Relaxed point defects in Nb3Si (P42/n)

Each is one defect in a periodic cell, named by the atoms that it adds and removes. Nearby atoms may have rearranged, and its site needn't be the most stable one. Unless it was free, the lattice is the bulk crystal's, which may come from another functional.

One interstitial S atom (Nb48SSi16), relaxed in r2SCAN with the lattice free:
65
Lattice="-0.0097 -0.0797 10.4965 10.1827 -0.0266 5.2385 0.0083 10.2899 5.1686" pbc="T T T"
Nb 2.717 1.048 2.534
Si 0.426 2.243 2.8
Nb 5.383 0.514 4.112
Si 2.279 4.681 5.043
Si 2.756 0.416 5.134
Nb 3.978 2.672 5.347
Nb 1.014 2.422 5.369
Nb 3.363 6.765 6.306
Nb 1.687 8.749 6.34
Nb 0.384 5.788 6.416
Nb 5.573 4.814 6.458
Nb 9.526 0.332 6.679
Nb 6.604 1.668 6.699
Nb 8.659 3.431 6.687
Si 5.52 7.395 7.644
Nb 2.279 4.029 7.669
Nb 2.723 1.025 7.771
Si 4.588 2.885 7.943
Nb 7.897 6.306 7.902
Si 0.416 2.189 8.044
Nb 6.781 4.069 8.899
Nb 4.318 5.546 9.008
Nb 1.52 6.801 8.952
Nb 3.488 8.567 8.957
Nb 0.577 9.889 9.062
Nb 9.868 4.52 9.204
Nb 5.463 0.627 9.323
Nb 8.444 1.572 9.352
Si 2.185 4.617 10.277
Nb 6.133 7.439 10.299
Nb 9.158 7.893 10.292
Si 2.849 0.413 10.363
Nb 1.032 2.325 10.641
S 6.498 2.589 10.555
Nb 4.016 2.745 10.584
Si 8.013 5.624 10.616
Si 7.315 9.749 10.621
Nb 3.397 6.604 11.589
Nb 1.716 8.629 11.567
Nb 0.354 5.715 11.673
Nb 4.692 9.587 11.68
Nb 5.738 4.707 11.82
Nb 9.611 0.255 11.88
Nb 8.641 3.367 11.956
Nb 6.659 1.305 12.383
Si 5.544 7.33 12.9
Si 9.709 7.981 12.895
Nb 2.319 3.978 12.954
Nb 7.822 6.139 13.208
Nb 7.426 9.175 13.208
Si 4.609 2.792 13.306
Nb 1.564 6.763 14.205
Nb 3.559 8.542 14.194
Nb 4.479 5.433 14.295
Nb 0.652 9.857 14.296
Nb 9.776 4.411 14.45
Nb 6.769 3.438 14.621
Nb 8.508 1.404 14.686
Nb 6.145 7.477 15.564
Nb 9.146 7.765 15.551
Si 7.396 9.715 15.841
Si 7.896 5.503 15.854
Nb 4.703 9.535 16.923
Si 9.794 7.957 18.127
Nb 7.477 9.065 18.458
